Relaxed point defects in Bi12SnO20 (I23)

Each is one defect in a periodic cell, named by the atoms that it adds and removes. Nearby atoms may have rearranged, and its site needn't be the most stable one. Unless it was free, the lattice is the bulk crystal's, which may come from another functional.

N in place of one O atom (Bi24NO39Sn2, charge -1), loosely relaxed in r2SCAN:
66
Lattice="0 0 -10.2597 0 10.2597 0 10.2597 0 0" pbc="T T T"
O 6.446 2.637 -10.172
Bi 1.729 3.16 -10.241
Sn 0.153 0.152 -10.107
O 3.817 7.601 -10.113
Bi 8.516 7.074 -10.046
O 1.143 8.933 -9.172
O 8.934 1.089 -9.118
O 2.505 4.837 -8.899
O 7.73 5.28 -8.893
N 1.493 1.491 -8.767
Bi 3.164 0.019 -8.532
Bi 5.17 3.29 -8.449
Bi 5.031 6.889 -8.353
Bi 6.931 10.073 -8.402
O 8.313 8.326 -8.236
O 4.839 1.362 -7.753
O 10.062 3.72 -7.733
O 0.089 6.447 -7.625
O 5.285 8.796 -7.565
Bi 0.017 1.727 -7.098
O 6.958 3.206 -7.066
O 3.195 6.957 -7.054
Bi 1.81 5.17 -6.97
Bi 8.379 4.94 -6.926
Bi 10.158 8.399 -6.909
O 2.53 10.06 -6.539
O 7.603 0.148 -6.445
O 3.984 3.983 -6.275
O 6.283 6.26 -6.248
O 1.358 2.503 -5.418
Bi 3.337 8.377 -5.318
Bi 6.892 1.907 -5.231
O 8.918 7.756 -5.191
Bi 3.288 1.811 -5.09
Sn 5.124 5.122 -5.138
O 8.8 2.692 -4.977
O 1.367 7.731 -4.981
Bi 6.971 8.472 -4.916
O 6.262 4.012 -3.98
O 4.014 6.28 -4
O 2.637 0.088 -3.813
O 7.722 10.195 -3.723
Bi 1.907 5.028 -3.37
Bi 10.074 1.858 -3.329
O 3.206 3.192 -3.3
Bi 8.473 5.345 -3.29
Bi 0.214 8.515 -3.186
O 7.14 7.139 -3.121
O 0.148 3.815 -2.655
O 5.28 1.368 -2.533
O 10.195 6.538 -2.537
O 5.069 8.915 -2.507
O 8.325 2.024 -1.948
Bi 4.943 3.336 -1.882
O 2.024 8.312 -1.934
Bi 3.352 10.155 -1.861
Bi 5.344 6.969 -1.788
Bi 7.074 0.216 -1.746
O 2.694 5.285 -1.463
O 1.089 1.14 -1.327
O 7.756 5.068 -1.344
O 9.237 9.237 -1.022
O 3.725 2.53 -0.197
Bi 1.859 6.931 -0.186
Bi 8.4 3.351 -0.104
O 6.537 7.72 -0.064

N in place of one O atom (Bi24NO39Sn2, charge +1), loosely relaxed in r2SCAN:
66
Lattice="0 0 -10.2597 0 10.2597 0 10.2597 0 0" pbc="T T T"
O 1.184 1.102 -10.153
O 6.489 2.598 -10.206
Bi 1.858 3.476 -10.24
Bi 8.44 6.85 -10.192
O 3.803 7.695 -10.135
Sn 9.958 9.933 -9.796
O 8.881 1.196 -9.063
O 2.55 5.038 -8.893
O 7.722 5.291 -8.867
O 1.198 8.908 -8.949
N 1.639 1.62 -8.839
O 8.659 8.675 -8.65
Bi 5.266 3.291 -8.465
Bi 3.189 10.257 -8.52
Bi 4.996 6.866 -8.393
Bi 6.812 10.159 -8.428
O 4.933 1.34 -7.787
O 10.13 3.768 -7.748
O 0.059 6.453 -7.559
O 5.314 8.766 -7.587
Bi 10.248 1.772 -7.146
O 7.047 3.157 -7.099
O 3.199 7.009 -7.043
Bi 8.41 4.957 -6.912
Bi 1.827 5.231 -6.93
Bi 10.23 8.394 -6.803
O 7.56 0.091 -6.485
O 2.562 10.107 -6.516
O 3.976 3.976 -6.309
O 6.282 6.246 -6.306
O 1.312 2.485 -5.372
Bi 6.873 1.867 -5.28
Bi 3.355 8.378 -5.32
Sn 5.129 5.11 -5.178
O 8.847 7.665 -5.234
Bi 3.264 1.82 -5.041
O 8.844 2.592 -5.035
O 1.39 7.681 -5.017
Bi 6.931 8.451 -4.957
O 6.304 4 -4.052
O 4.03 6.277 -4.025
O 7.712 10.2 -3.801
O 2.561 0.159 -3.739
Bi 10.072 1.904 -3.444
Bi 1.913 5.043 -3.361
O 3.205 3.221 -3.26
Bi 8.45 5.398 -3.32
Bi 0.214 8.532 -3.211
O 7.102 7.151 -3.107
O 0.151 3.816 -2.673
O 5.274 1.353 -2.559
O 10.17 6.566 -2.528
O 5.037 8.921 -2.519
O 8.315 2.023 -2.01
Bi 5.025 3.344 -1.919
O 2 8.377 -1.929
Bi 7.077 0.206 -1.828
Bi 5.285 6.95 -1.814
Bi 3.415 10.151 -1.847
O 7.755 5.059 -1.354
O 2.646 5.319 -1.415
O 9.292 9.293 -1.263
O 3.782 2.689 -0.206
Bi 8.467 3.239 -0.169
Bi 1.84 7.032 -0.167
O 6.507 7.627 -0.069

N in place of one O atom (Bi24NO39Sn2, charge +3, atomic moments summing to 1.5 μB), loosely relaxed in r2SCAN:
66
Lattice="0 0 -10.2597 0 10.2597 0 10.2597 0 0" pbc="T T T"
Sn 0.021 0.022 -10.238
O 6.551 2.561 -10.176
Bi 8.454 6.951 -10.16
O 3.739 7.802 -10.19
O 1.227 9.146 -9.164
O 9.147 1.097 -9.031
O 7.731 5.203 -8.955
O 2.529 5.241 -8.922
Bi 5.454 3.297 -8.497
Bi 7.149 10.134 -8.528
Bi 4.882 6.911 -8.381
O 8.354 8.285 -8.349
Bi 3.597 10.245 -8.304
O 2.327 2.323 -7.938
O 5.242 1.338 -7.731
O 0.083 6.552 -7.703
O 5.282 8.901 -7.749
O 10.212 3.884 -7.47
N 3.064 3.069 -7.192
O 7.276 3.119 -7.142
O 3.118 7.277 -7.14
Bi 8.382 5.078 -6.977
Bi 1.761 5.453 -6.965
Bi 10.117 8.524 -6.989
Bi 10.242 1.954 -6.663
O 7.803 0.07 -6.52
O 6.079 6.105 -6.502
O 2.789 10.212 -6.376
Bi 6.912 1.878 -5.377
O 8.883 7.755 -5.296
Bi 3.283 8.382 -5.182
O 1.303 7.734 -5.056
Bi 6.986 8.595 -5.146
O 1.336 2.528 -5.019
O 8.901 2.51 -4.977
Bi 3.294 1.761 -4.806
Sn 5.539 5.539 -4.72
O 6.108 3.757 -4.18
O 3.757 6.08 -4.152
O 2.558 0.084 -3.707
O 7.68 10.06 -3.746
O 6.714 6.713 -3.547
Bi 1.879 4.881 -3.348
Bi 8.597 5.113 -3.273
Bi 0.098 8.457 -3.31
Bi 10.134 1.73 -3.111
O 3.119 3.118 -2.983
O 10.06 6.515 -2.576
O 5.203 1.306 -2.528
O 0.07 3.739 -2.456
O 4.962 8.881 -2.506
O 1.908 8.356 -1.972
O 8.287 1.908 -1.902
Bi 5.078 3.284 -1.878
Bi 6.949 0.099 -1.804
Bi 5.111 6.986 -1.663
Bi 3.271 10.117 -1.736
O 7.754 4.962 -1.378
O 2.511 5.283 -1.359
O 1.096 1.228 -1.114
O 9.139 9.142 -1.115
O 6.511 7.68 -0.197
Bi 8.524 3.272 -0.142
Bi 1.729 7.149 -0.125
O 3.885 2.79 -0.048
Bi 1.955 3.597 -0.017

N in place of one O atom (Bi24NO39Sn2, atomic moments summing to 0.7 μB), loosely relaxed in r2SCAN:
66
Lattice="0 0 -10.2597 0 10.2597 0 10.2597 0 0" pbc="T T T"
Sn 0.004 0.011 -10.254
O 6.482 2.623 -10.146
Bi 1.806 3.275 -10.118
Bi 8.45 6.98 -10.112
O 3.774 7.662 -10.144
O 9.114 1.145 -9.123
O 1.148 9.127 -9.124
O 2.522 5.031 -8.933
O 7.736 5.239 -8.897
Bi 3.268 0.112 -8.461
O 1.928 1.906 -8.35
Bi 5.263 3.28 -8.417
Bi 4.987 6.943 -8.419
Bi 6.977 10.101 -8.445
O 8.328 8.322 -8.318
O 5.01 1.334 -7.726
O 10.167 3.754 -7.666
O 0.101 6.481 -7.669
O 5.252 8.889 -7.713
O 7.046 3.202 -7.056
O 3.171 7.104 -7.101
Bi 0.154 1.795 -6.983
Bi 1.899 5.282 -6.96
Bi 10.122 8.431 -6.966
Bi 8.44 4.977 -6.942
O 7.667 0.114 -6.489
O 2.578 10.139 -6.503
N 3.917 4.015 -6.391
O 6.306 6.302 -6.236
Bi 6.955 1.837 -5.266
Bi 3.315 8.427 -5.275
O 1.363 2.509 -5.241
Sn 5.132 5.127 -5.158
O 8.907 7.723 -5.231
Bi 3.326 1.826 -4.998
O 8.906 2.542 -5.019
O 1.365 7.712 -5.012
Bi 6.944 8.402 -4.977
O 6.277 4.012 -3.987
O 4.018 6.272 -3.991
O 2.584 0.076 -3.775
O 7.674 10.161 -3.767
Bi 10.116 1.811 -3.286
Bi 1.836 4.996 -3.317
Bi 8.407 5.292 -3.321
Bi 0.156 8.449 -3.282
O 3.201 3.2 -3.222
O 7.094 7.093 -3.163
O 0.121 3.769 -2.594
O 10.157 6.49 -2.59
O 5.245 1.367 -2.538
O 5.024 8.896 -2.545
O 8.32 1.947 -1.928
Bi 4.98 3.332 -1.87
Bi 5.282 6.938 -1.854
O 1.951 8.309 -1.941
Bi 6.98 0.152 -1.813
Bi 3.288 10.099 -1.825
O 7.723 5.021 -1.363
O 2.546 5.245 -1.371
O 1.143 1.142 -1.143
O 9.127 9.13 -1.131
O 3.779 2.619 -0.101
Bi 8.449 3.302 -0.142
Bi 1.815 6.966 -0.147
O 6.486 7.659 -0.098

N in place of one O atom (Bi24NO39Sn2, charge +2, atomic moments summing to 0.7 μB), loosely relaxed in r2SCAN:
66
Lattice="0 0 -10.2597 0 10.2597 0 10.2597 0 0" pbc="T T T"
Bi 1.818 3.269 -10.171
O 6.469 2.681 -10.074
Bi 8.357 3.575 -10.107
Bi 8.53 7.103 -10.066
O 3.827 7.656 -10.147
O 9.19 1.241 -9.179
O 1.146 9.173 -9.164
O 2.508 4.978 -8.937
O 7.65 5.384 -8.801
Bi 3.27 0.13 -8.466
Bi 6.935 10.134 -8.467
O 1.941 1.956 -8.375
Bi 5.164 3.319 -8.373
Bi 5 6.946 -8.384
O 8.354 8.413 -8.313
O 4.989 1.356 -7.677
O 10.066 3.797 -7.728
O 0.092 6.519 -7.708
O 5.255 8.909 -7.697
Bi 0.079 1.8 -7.169
O 7 3.282 -7.052
O 3.18 7.057 -7.099
Bi 1.783 5.29 -6.995
Bi 10.143 8.474 -6.976
Bi 8.378 5.034 -6.859
O 7.687 0.149 -6.533
O 2.566 10.114 -6.51
O 3.947 3.961 -6.194
O 6.239 6.295 -6.193
Bi 6.941 1.827 -5.326
O 8.915 7.704 -5.281
Bi 3.303 8.425 -5.324
O 1.349 2.457 -5.205
O 8.929 2.46 -5.153
Sn 5.155 5.069 -5.108
Bi 3.368 1.839 -4.994
O 1.382 7.643 -5.016
Bi 6.966 8.407 -5
O 3.933 6.154 -3.95
O 6.323 4.005 -3.94
O 2.581 0.122 -3.786
O 7.676 10.197 -3.774
Bi 0.022 1.472 -3.733
Bi 2.107 5.071 -3.385
Bi 0.135 8.292 -3.271
O 3.257 3.2 -3.214
Bi 8.378 5.25 -3.243
O 7.136 7.126 -3.174
O 5.271 1.376 -2.545
O 10.22 6.336 -2.539
O 5.157 8.93 -2.475
N 9.556 3.136 -2.434
O 1.997 8.256 -1.993
Bi 6.827 0.006 -1.863
O 8.629 2.336 -1.843
Bi 5.027 3.312 -1.793
Bi 3.199 10.111 -1.804
Bi 5.416 6.952 -1.743
O 2.613 5.226 -1.374
O 1.195 1.046 -1.286
O 7.626 5.143 -1.278
O 9.127 9.081 -1.113
Bi 1.868 6.96 -0.166
Sn 0.005 0.04 -0.066
O 3.763 2.544 -0.131
O 6.565 7.813 -0.105

Pb in place of one Bi atom (Bi23O40PbSn2, charge +1), relaxed in r2SCAN:
66
Lattice="0 0 -10.2597 0 10.2597 0 10.2597 0 0" pbc="T T T"
O 6.463 2.611 -10.217
O 3.775 7.653 -10.153
Sn 0.094 0.085 -10.064
Bi 1.801 3.348 -10.124
Bi 8.458 7.078 -10.13
O 1.248 9.062 -9.123
O 7.72 5.256 -8.987
O 2.581 5.027 -8.87
O 9.278 0.954 -8.593
Bi 3.325 0.061 -8.434
O 1.812 1.769 -8.435
Bi 5.262 3.289 -8.432
Bi 4.966 6.897 -8.416
Bi 6.97 10.017 -8.44
O 8.271 8.217 -8.236
O 10.183 3.906 -7.78
O 5.051 1.334 -7.721
O 5.236 8.865 -7.738
O 0.134 6.549 -7.648
O 7.109 3.184 -7.136
Pb 0.155 1.99 -7.017
Bi 8.378 5.043 -7.019
O 3.204 7.072 -7.048
Bi 1.833 5.317 -6.937
Bi 10.075 8.475 -6.913
O 2.645 10.119 -6.468
O 7.567 10.246 -6.456
O 3.998 3.922 -6.279
O 6.261 6.225 -6.293
Bi 6.964 1.808 -5.379
O 9.022 2.27 -5.259
O 1.362 2.393 -5.294
O 8.891 7.716 -5.202
Bi 3.324 8.379 -5.236
Sn 5.135 5.069 -5.148
Bi 3.345 1.755 -4.983
O 1.333 7.737 -5.001
Bi 6.92 8.418 -4.944
O 6.312 3.961 -4.013
O 4.004 6.209 -3.995
O 7.657 10.148 -3.767
O 2.564 0.073 -3.748
Bi 8.418 5.328 -3.362
Bi 1.852 4.974 -3.319
Bi 0.172 8.438 -3.27
Bi 10.118 1.769 -3.219
O 3.116 3.143 -3.221
O 7.112 7.112 -3.116
O 0.062 3.777 -2.684
O 10.131 6.497 -2.558
O 5.16 1.33 -2.542
O 4.99 8.872 -2.55
O 8.264 1.994 -2.02
O 1.957 8.275 -1.954
Bi 4.918 3.299 -1.867
Bi 6.97 0.197 -1.817
Bi 5.297 6.929 -1.819
Bi 3.32 10.073 -1.811
O 7.699 5.04 -1.406
O 2.527 5.193 -1.351
O 1.003 1.242 -1.109
O 9.065 9.295 -0.871
Bi 8.379 3.402 -0.222
O 3.74 2.596 -0.098
Bi 1.808 6.983 -0.14
O 6.479 7.717 -0.097

Pb in place of one Bi atom (Bi47O80PbSn4, charge -1), relaxed in r2SCAN:
132
Lattice="-10.2597 -10.2597 0 -10.2597 0 -10.2597 0 -10.2597 -10.2597" pbc="T T T"
O -18.495 -18.555 -18.599
O -12.206 -12.185 -18.587
Bi -10.41 -12.059 -17.241
Pb -10.162 -8.527 -17.224
O -7.654 -10.369 -16.753
O -12.909 -10.156 -16.735
O -16.535 -16.539 -16.529
O -14.264 -14.249 -16.532
O -11.629 -12.775 -15.502
Sn -15.402 -15.391 -15.395
O -8.924 -7.651 -15.36
O -8.904 -12.783 -15.285
Bi -13.589 -12.089 -15.239
Bi -6.985 -8.389 -15.219
O -11.705 -7.623 -15.179
O -14.255 -16.525 -14.259
O -16.53 -14.248 -14.255
O -12.869 -10.359 -14.026
O -7.673 -10.158 -14.024
Bi -12.113 -15.233 -13.579
Bi -10.116 -12.058 -13.55
Bi -10.418 -8.426 -13.592
Bi -8.428 -5.302 -13.584
O -13.456 -13.443 -13.447
O -7.045 -7.056 -13.416
O -10.162 -16.746 -12.871
O -10.373 -14.02 -12.862
O -10.374 -3.77 -12.868
O -15.511 -11.62 -12.796
O -5.246 -11.62 -12.794
O -15.282 -8.892 -12.805
O -5.019 -8.896 -12.785
O -10.162 -6.489 -12.819
O -12.219 -18.567 -12.226
O -18.585 -12.2 -12.206
O -8.333 -12.192 -12.197
O -12.208 -8.324 -12.177
Bi -15.247 -13.578 -12.108
Bi -17.244 -10.408 -12.078
Bi -6.981 -10.409 -12.066
Bi -13.549 -10.097 -12.062
Bi -3.287 -10.108 -12.074
Bi -5.261 -6.936 -12.092
O -12.798 -15.497 -11.624
O -7.722 -15.262 -11.637
O -12.803 -5.24 -11.629
O -7.738 -5.019 -11.622
O -11.407 -11.395 -11.406
O -9.107 -9.12 -11.397
Bi -12.063 -17.251 -10.409
Bi -8.462 -13.553 -10.419
O -14.037 -12.863 -10.365
O -3.781 -12.856 -10.375
O -16.744 -7.663 -10.396
O -6.487 -7.654 -10.365
Bi -12.074 -6.975 -10.417
Bi -8.455 -3.285 -10.417
Sn -10.265 -10.254 -10.273
O -16.755 -12.862 -10.153
O -6.508 -12.857 -10.153
O -14.036 -7.655 -10.154
Bi -8.455 -17.262 -10.089
Bi -12.079 -13.557 -10.106
O -3.772 -7.661 -10.147
Bi -8.452 -6.974 -10.121
Bi -12.084 -3.285 -10.112
O -1.249 -9.143 -9.246
O -9.132 -11.394 -9.129
O -11.4 -9.118 -9.128
O -9.144 -1.127 -9.135
O -7.725 -15.503 -8.913
O -12.811 -15.289 -8.901
O -7.734 -5.24 -8.902
O -12.812 -5.012 -8.899
Bi -13.555 -10.417 -8.456
Bi -17.248 -10.093 -8.457
Bi -6.989 -10.109 -8.455
Bi -5.316 -13.589 -8.409
Bi -3.313 -10.409 -8.445
Bi -15.255 -6.95 -8.424
Bi -4.981 -6.937 -8.411
Bi -5.28 -3.327 -8.41
O -12.199 -12.199 -8.325
O -8.335 -8.319 -8.326
O -10.349 -16.712 -7.726
O -10.156 -14.017 -7.676
O -15.261 -11.637 -7.712
O -5.058 -11.63 -7.721
O -15.482 -8.914 -7.738
O -5.265 -8.891 -7.723
O -10.385 -6.488 -7.668
O -10.16 -3.769 -7.672
O -7.094 -13.472 -7.073
O -13.464 -7.063 -7.074
O -3.188 -7.09 -7.076
O -7.078 -3.189 -7.071
Bi -8.475 -15.301 -6.966
Bi -10.411 -12.065 -6.978
Bi -10.126 -8.449 -6.987
Bi -1.797 -5.324 -6.963
Bi -12.119 -5.276 -6.944
Bi -8.428 -4.973 -6.948
O -7.683 -10.375 -6.5
O -12.859 -10.143 -6.501
O -6.278 -6.265 -6.271
O -4.016 -3.97 -6.269
Bi -6.95 -12.125 -5.306
Bi -13.597 -8.415 -5.292
Bi -3.35 -8.395 -5.262
O -8.914 -7.725 -5.251
Bi -6.944 -1.832 -5.286
O -11.624 -12.787 -5.244
Sn -5.144 -5.116 -5.136
O -8.91 -12.797 -5.032
Bi -6.957 -8.417 -4.989
O -11.637 -7.724 -5.035
Bi -3.326 -1.849 -4.991
O -4.015 -6.256 -3.995
O -6.284 -3.988 -3.991
O -12.87 -10.366 -3.777
O -7.671 -10.148 -3.775
Bi -10.118 -12.071 -3.296
Bi -10.424 -8.444 -3.3
Bi -8.423 -5.275 -3.324
Bi -1.85 -4.99 -3.33
O -7.079 -7.067 -3.201
O -3.205 -3.195 -3.202
Bi -5.287 -6.932 -1.855
Bi -4.989 -3.32 -1.849
O -9.139 -9.134 -1.16
O -1.143 -1.168 -1.176
Sn -0.025 -0.013 -0.029

Pb in place of one Bi atom (Bi47O80PbSn4, atomic moments summing to 0.8 μB), relaxed in r2SCAN:
132
Lattice="-10.2597 -10.2597 0 -10.2597 0 -10.2597 0 -10.2597 -10.2597" pbc="T T T"
O -18.563 -18.606 -18.612
O -12.196 -12.2 -18.573
Pb -10.161 -8.416 -17.269
Bi -10.403 -12.056 -17.225
O -12.866 -10.159 -16.754
O -7.643 -10.388 -16.747
O -16.54 -16.541 -16.529
O -14.258 -14.257 -16.527
O -11.619 -12.791 -15.5
O -8.924 -7.764 -15.46
Sn -15.4 -15.401 -15.395
O -8.898 -12.798 -15.285
Bi -6.955 -8.443 -15.252
O -11.627 -7.753 -15.305
Bi -13.583 -12.11 -15.234
O -14.254 -16.53 -14.253
O -16.532 -14.258 -14.253
O -12.864 -10.371 -14.032
O -7.661 -10.169 -14.025
Bi -12.103 -15.243 -13.586
Bi -10.407 -8.467 -13.559
Bi -8.419 -5.293 -13.582
O -13.451 -13.457 -13.45
Bi -10.107 -12.074 -13.547
O -7.071 -7.079 -13.459
O -10.155 -16.753 -12.851
O -10.373 -14.031 -12.854
O -10.158 -6.504 -12.87
O -10.372 -3.771 -12.851
O -15.505 -11.626 -12.802
O -5.238 -11.627 -12.793
O -15.285 -8.903 -12.799
O -5.017 -8.907 -12.796
O -12.193 -18.587 -12.177
O -18.582 -12.203 -12.198
O -8.322 -12.205 -12.197
O -12.206 -8.319 -12.204
Bi -15.245 -13.582 -12.107
Bi -17.234 -10.415 -12.073
Bi -6.973 -10.421 -12.066
Bi -13.548 -10.106 -12.074
Bi -3.285 -10.114 -12.066
Bi -5.289 -6.95 -12.112
O -12.795 -15.499 -11.625
O -7.722 -15.276 -11.624
O -12.798 -5.238 -11.623
O -7.727 -5.029 -11.626
O -11.399 -11.395 -11.406
O -9.118 -9.122 -11.408
Bi -12.079 -17.205 -10.41
Bi -8.451 -13.55 -10.408
O -3.769 -12.853 -10.364
O -14.032 -12.849 -10.378
O -16.746 -7.66 -10.375
O -6.492 -7.67 -10.37
Bi -12.073 -6.976 -10.417
Bi -8.45 -3.295 -10.412
Sn -10.26 -10.257 -10.266
O -16.751 -12.867 -10.155
O -6.493 -12.857 -10.15
O -14.031 -7.661 -10.152
Sn -10.237 -0.003 -10.236
Bi -8.452 -17.239 -10.108
Bi -12.073 -13.532 -10.114
O -3.767 -7.667 -10.149
Bi -8.451 -6.979 -10.112
Bi -12.07 -3.285 -10.104
O -9.121 -11.393 -9.125
O -11.396 -9.118 -9.126
O -1.112 -9.144 -9.051
O -9.102 -1.157 -9.117
O -7.715 -15.501 -8.901
O -12.819 -15.262 -8.908
O -7.728 -5.245 -8.9
O -12.797 -5.017 -8.898
Bi -5.293 -13.591 -8.413
Bi -13.549 -10.407 -8.45
Bi -3.3 -10.429 -8.449
Bi -17.231 -10.124 -8.45
Bi -6.981 -10.111 -8.448
Bi -15.247 -6.947 -8.415
Bi -4.983 -6.946 -8.415
Bi -5.273 -3.327 -8.417
O -12.196 -12.191 -8.325
O -8.326 -8.323 -8.321
O -10.372 -16.684 -7.74
O -10.15 -14.006 -7.673
O -15.266 -11.632 -7.721
O -5.024 -11.63 -7.723
O -15.494 -8.904 -7.722
O -5.24 -8.904 -7.72
O -10.375 -6.485 -7.665
O -10.147 -3.759 -7.657
O -7.077 -13.453 -7.07
O -13.453 -7.068 -7.066
O -3.185 -7.073 -7.084
O -7.062 -3.199 -7.069
Bi -8.44 -15.248 -6.956
Bi -10.412 -12.053 -6.973
Bi -10.117 -8.444 -6.975
Bi -1.839 -5.272 -6.96
Bi -12.11 -5.279 -6.941
Bi -8.416 -4.979 -6.942
O -7.671 -10.373 -6.491
O -12.852 -10.149 -6.492
O -6.266 -6.276 -6.27
O -3.997 -3.986 -6.266
Bi -6.945 -12.111 -5.282
Bi -13.581 -8.416 -5.283
Bi -3.335 -8.421 -5.301
Bi -6.932 -1.857 -5.277
O -11.619 -12.793 -5.243
O -8.905 -7.727 -5.236
Sn -5.129 -5.134 -5.132
O -8.906 -12.791 -5.019
Bi -6.946 -8.42 -4.979
O -11.625 -7.726 -5.012
Bi -3.318 -1.845 -4.981
O -3.986 -6.275 -4
O -6.265 -4.003 -3.985
O -12.85 -10.373 -3.763
O -7.674 -10.152 -3.767
Bi -10.111 -12.072 -3.282
Bi -10.415 -8.454 -3.278
Bi -8.417 -5.283 -3.318
Bi -1.845 -4.982 -3.32
O -7.072 -7.072 -3.191
O -3.189 -3.192 -3.191
Bi -5.28 -6.943 -1.847
Bi -4.976 -3.325 -1.841
O -9.123 -9.122 -1.132
O -1.134 -1.124 -1.111

Mn in place of one Sn atom (Bi24MnO40Sn, charge -1, atomic moments summing to 3.8 μB), loosely relaxed in r2SCAN:
66
Lattice="0 0 -10.2597 0 10.2597 0 10.2597 0 0" pbc="T T T"
Mn 0.016 0.017 -10.257
O 6.515 2.564 -10.13
Bi 1.771 3.249 -10.116
Bi 8.487 7.019 -10.109
O 3.753 7.691 -10.123
O 9.389 1.214 -9.121
O 0.964 9.107 -9.092
O 2.504 5.035 -8.915
O 7.749 5.23 -8.919
Bi 3.214 0.143 -8.465
Bi 5.27 3.287 -8.426
Bi 4.985 6.945 -8.421
Bi 6.987 10.096 -8.45
O 2.013 1.997 -8.261
O 8.257 8.268 -8.268
O 5.003 1.318 -7.782
O 5.263 8.913 -7.765
O 10.164 3.782 -7.667
O 0.102 6.49 -7.674
O 7.045 3.189 -7.073
O 3.222 7.065 -7.071
Bi 0.138 1.79 -7.043
Bi 8.424 4.983 -6.961
Bi 1.829 5.279 -6.955
Bi 10.124 8.47 -7.014
O 7.672 0.126 -6.498
O 2.577 10.136 -6.495
O 4.002 3.987 -6.27
O 6.253 6.273 -6.274
Bi 6.964 1.862 -5.269
Bi 3.292 8.405 -5.268
O 1.359 2.553 -5.217
O 8.892 7.697 -5.227
Sn 5.126 5.132 -5.127
O 1.352 7.708 -5.05
Bi 3.298 1.86 -4.998
O 8.9 2.562 -5.035
Bi 6.956 8.401 -4.994
O 6.258 3.989 -3.988
O 4.002 6.274 -3.979
O 2.589 0.122 -3.768
O 7.682 10.13 -3.765
Bi 1.831 4.984 -3.302
Bi 8.422 5.279 -3.312
Bi 10.125 1.793 -3.237
O 3.219 3.194 -3.192
O 7.041 7.066 -3.196
Bi 0.134 8.471 -3.211
O 0.102 3.777 -2.59
O 10.155 6.481 -2.59
O 5.258 1.329 -2.486
O 5.008 8.923 -2.49
O 8.252 1.995 -2
O 2.009 8.264 -1.997
Bi 7.017 0.156 -1.807
Bi 4.985 3.299 -1.836
Bi 5.281 6.955 -1.836
Bi 3.255 10.106 -1.808
O 7.736 5.033 -1.357
O 2.5 5.229 -1.34
O 0.933 1.187 -1.161
O 9.361 9.071 -1.142
Bi 8.479 3.264 -0.159
O 3.741 2.567 -0.138
Bi 1.783 7.014 -0.141
O 6.518 7.7 -0.137

Mn in place of one Sn atom (Bi24MnO40Sn, charge -3, atomic moments summing to 4 μB), loosely relaxed in r2SCAN:
66
Lattice="0 0 -10.2597 0 10.2597 0 10.2597 0 0" pbc="T T T"
Mn 0.014 0.017 -10.248
Bi 1.776 3.191 -10.188
Bi 8.481 7.061 -10.174
O 6.497 2.576 -10.126
O 3.766 7.679 -10.115
O 1.203 9.09 -9.063
O 9.102 1.197 -9.045
O 2.539 5.017 -8.916
O 7.731 5.271 -8.911
Bi 3.198 0.059 -8.497
Bi 7.026 10.167 -8.487
Bi 5.242 3.296 -8.422
Bi 5.006 6.937 -8.413
O 1.921 1.911 -8.349
O 8.341 8.335 -8.342
O 5.022 1.344 -7.735
O 10.122 3.768 -7.683
O 0.143 6.496 -7.682
O 5.277 8.895 -7.74
Bi 0.073 1.763 -7.07
O 7.028 3.241 -7.026
Bi 8.42 5.014 -6.958
Bi 1.838 5.238 -6.965
O 3.242 7.018 -7.013
Bi 10.168 8.485 -7.032
O 7.69 0.145 -6.494
O 2.559 10.122 -6.49
O 3.992 3.995 -6.273
O 6.26 6.277 -6.268
Bi 6.95 1.842 -5.26
O 8.897 7.723 -5.261
O 1.348 2.545 -5.24
Bi 3.294 8.423 -5.248
Sn 5.127 5.131 -5.137
Bi 3.288 1.837 -5.012
O 8.895 2.536 -4.983
O 1.35 7.73 -5.004
Bi 6.955 8.427 -5.004
O 6.276 4.006 -4.001
O 4.007 6.26 -3.977
O 2.562 0.143 -3.763
O 7.717 10.126 -3.77
Bi 1.84 5.001 -3.32
Bi 8.42 5.253 -3.322
Bi 10.164 1.774 -3.233
O 3.235 3.233 -3.233
O 7.044 7.041 -3.222
Bi 0.08 8.487 -3.206
O 0.139 3.767 -2.581
O 10.126 6.491 -2.561
O 5.269 1.354 -2.523
O 4.986 8.892 -2.532
O 8.336 1.914 -1.913
O 1.921 8.344 -1.922
Bi 7.049 0.077 -1.772
Bi 5.015 3.309 -1.846
Bi 5.26 6.94 -1.843
Bi 3.231 10.165 -1.774
O 7.709 4.985 -1.373
O 2.534 5.279 -1.37
O 1.193 1.21 -1.173
O 9.086 9.085 -1.18
O 3.773 2.579 -0.133
Bi 8.474 3.236 -0.107
Bi 1.786 7.023 -0.101
O 6.497 7.714 -0.139
